Relaxed surfaces of TmVO4 (I41/a)

Miller indices refer to the conventional cell with roughly a = 5.0 Å, c = 11.1 Å. A slab's termination, or an adsorbate's site, needn't be the most stable one. Unless it was free, the lattice is the bulk crystal's, which may come from another functional.

A (001) slab (16 O, 4 Tm and 4 V atoms), relaxed in r2SCAN:
24
Lattice="4.9722 0 0 0 4.9722 0 0 0 25.3335" pbc="T T F"
O 0.871 0.086 7.656
O 4.102 2.4 7.656
V 0 1.243 8.53
Tm 2.486 3.729 8.647
O 3.692 0.41 9.414
O 1.281 2.076 9.414
O 3.693 2.948 10.417
O 1.279 4.511 10.417
Tm 2.486 1.243 11.27
V 0 3.729 11.285
O 4.23 0.021 12.178
O 0.742 2.465 12.178
O 1.744 0.021 13.155
O 3.228 2.465 13.155
V 2.486 3.729 14.049
Tm 0 1.243 14.063
O 1.207 2.948 14.917
O 3.765 4.511 14.917
O 1.205 0.41 15.919
O 3.767 2.076 15.919
Tm 0 3.729 16.687
V 2.486 1.243 16.804
O 3.357 0.086 17.677
O 1.616 2.4 17.677

A (114) slab (40 O, 10 Tm and 10 V atoms), relaxed in r2SCAN:
60
Lattice="7.0317 0 0 3.5159 8.9261 0 0 0 28.2083" pbc="T T F"
O 7.645 7.619 7.967
V 6.503 7.542 9.199
O 4.863 8.389 9.247
O 3.149 1.615 9.332
Tm 9.574 7.799 9.305
O 6.064 1.085 9.628
O 6.245 5.932 9.557
O 2.747 5.645 9.77
O 4.838 3.51 10.225
Tm 1.149 1.512 10.269
V 4.544 1.876 10.25
O 7.678 8.07 10.384
O 2.095 3.299 11.337
V 2.541 4.979 11.303
Tm 6.02 4.92 11.503
O 10.069 7.796 11.509
O 4.102 1.353 11.874
O 8.17 5.773 11.915
O 6.606 2.704 11.969
O 5.787 7.145 12.039
O 1.364 0.711 12.242
O 3.965 5.17 12.306
V 4.402 7.983 12.528
Tm 7.92 8.038 12.533
Tm 2.693 2.224 13.471
V 6.189 2.158 13.527
O 5.861 0.46 13.687
O 6.421 5 13.774
O 4.76 3.015 14.014
O 3.019 0.027 14.117
O 4.012 7.364 14.092
O 2.272 4.376 14.194
O 7.642 2.39 14.434
O 8.203 6.93 14.521
Tm 4.339 5.167 14.738
V 7.874 5.232 14.682
V 6.146 8.333 15.68
Tm 9.66 8.279 15.675
O 3.066 2.221 15.902
O 5.668 6.679 15.967
O 1.245 0.245 16.169
O 7.458 4.687 16.239
O 5.893 1.617 16.294
O 2.93 6.037 16.335
Tm 1.011 2.471 16.705
O 7.51 8.52 16.7
V 4.49 2.411 16.905
O 4.936 4.091 16.871
O 9.902 8.247 17.824
Tm 5.883 5.878 17.939
O 2.194 3.881 17.983
V 2.488 5.514 17.958
O 4.284 1.746 18.438
O 7.999 6.306 18.581
O 0.787 1.458 18.651
O 3.883 5.775 18.876
Tm 8.005 8.517 18.904
O 5.685 7.928 18.962
V 4.044 8.774 19.009
O 9.934 8.697 20.241

A (213) slab (48 O, 12 Tm and 12 V atoms), relaxed in r2SCAN:
72
Lattice="6.5262 0 0 1.8941 10.9556 0 0 0 27.5434" pbc="T T F"
O 7.779 7.586 6.622
O 6.747 9.897 7.834
V 7.63 8.379 7.986
O 5.975 3.712 8.626
O 2.651 9.009 8.616
O 2.01 0.461 8.97
Tm 4.888 9.419 8.965
O 4.518 1.496 9.087
O 6.429 7.641 9.104
Tm 6.28 0.11 9.31
O 2.537 3.366 9.324
V 2.99 1.778 9.673
V 6.221 3.486 10.173
O 6.277 10.262 10.497
O 6.816 1.847 10.564
O 7.197 4.885 10.704
Tm 2.846 4.949 10.819
O 4.522 8.303 10.855
O 2.099 7.128 10.954
O 4.714 3.746 11.055
Tm 6.37 6.886 11.176
O 2.496 10.079 11.185
O 2.967 1.652 11.444
V 2.984 8.469 11.607
O 4.406 6.114 12.216
V 6.286 10.187 12.202
Tm 1.136 0.968 12.527
O 6.905 8.589 12.507
O 5.36 0.567 12.69
O 2.6 4.143 12.804
O 4.752 10.35 12.94
Tm 4.372 2.622 12.994
O 6.679 2.993 13.016
O 7.089 5.907 13.201
O 2.981 8.386 13.313
V 1.07 4.316 13.612
V 4.406 6.02 13.932
O 2.495 1.95 14.23
O 4.913 4.43 14.342
O 5.323 7.343 14.528
Tm 7.63 7.714 14.549
O 2.618 10.941 14.604
O 2.876 6.193 14.739
O 6.643 9.769 14.853
O 5.097 1.748 15.036
Tm 4.34 9.368 15.016
V 5.717 0.149 15.342
O 1.07 4.223 15.327
V 2.492 1.867 15.937
O 2.509 8.684 16.1
O 2.98 0.257 16.358
Tm 5.632 3.45 16.367
O 7.288 6.591 16.489
O 3.377 3.208 16.59
O 0.954 2.034 16.689
Tm 2.63 5.388 16.724
O 4.806 5.452 16.839
O 5.725 0.075 17.047
O 5.186 8.489 16.979
V 5.782 6.851 17.371
V 2.486 8.558 17.871
O 2.939 6.971 18.219
Tm 5.722 10.226 18.234
O 5.573 2.695 18.439
O 7.484 8.84 18.457
Tm 0.588 0.917 18.579
O 3.466 9.875 18.573
O 2.825 1.328 18.928
O 6.027 6.624 18.918
V 4.372 1.958 19.557
O 5.255 0.44 19.709
O 4.223 2.75 20.922

A (112) slab (32 O, 8 Tm and 8 V atoms), relaxed in r2SCAN:
48
Lattice="6.5262 0 0 0 7.0317 0 0 0 27.5497" pbc="T T F"
O 1.358 0.705 7.72
O 4.496 0.508 8.523
O 6.474 5.594 8.683
O 3.944 4.652 8.943
V 1.61 0.937 9.268
V 4.959 6.086 9.251
O 2.562 2.442 9.359
Tm 4.747 2.539 9.471
Tm 1.72 4.531 9.498
O 0.098 1.392 10.036
O 2.245 6.517 10.11
O 6.267 3.942 10.635
O 4.926 6.453 10.981
O 2.486 4.092 11.52
O 4.477 2.223 11.597
O 2.04 1.227 12.121
Tm 6.294 0.854 12.239
V 2.969 2.644 12.335
V 6.248 4.389 12.297
Tm 3.052 6.182 12.261
O 0.708 5.802 12.43
O 4.73 4.744 13.038
O 0.296 2.972 13.1
O 4.412 0.519 13.543
O 2.958 2.997 14.006
O 0.548 0.544 14.449
O 2.64 5.804 14.511
O 0.136 4.746 15.119
V 4.401 0.872 15.215
Tm 1.076 2.662 15.31
Tm 4.318 4.365 15.289
V 1.122 6.158 15.253
O 5.331 2.289 15.429
O 2.894 1.293 15.952
O 4.884 6.456 16.029
O 2.444 4.094 16.569
O 1.103 6.606 16.915
O 5.125 4.031 17.44
O 0.746 2.124 17.514
Tm 2.623 0.977 18.079
Tm 5.65 6.017 18.052
O 4.809 1.074 18.19
V 5.761 2.579 18.282
V 2.411 4.462 18.298
O 3.426 5.895 18.607
O 0.896 4.953 18.866
O 2.874 3.008 19.027
O 6.012 2.811 19.83
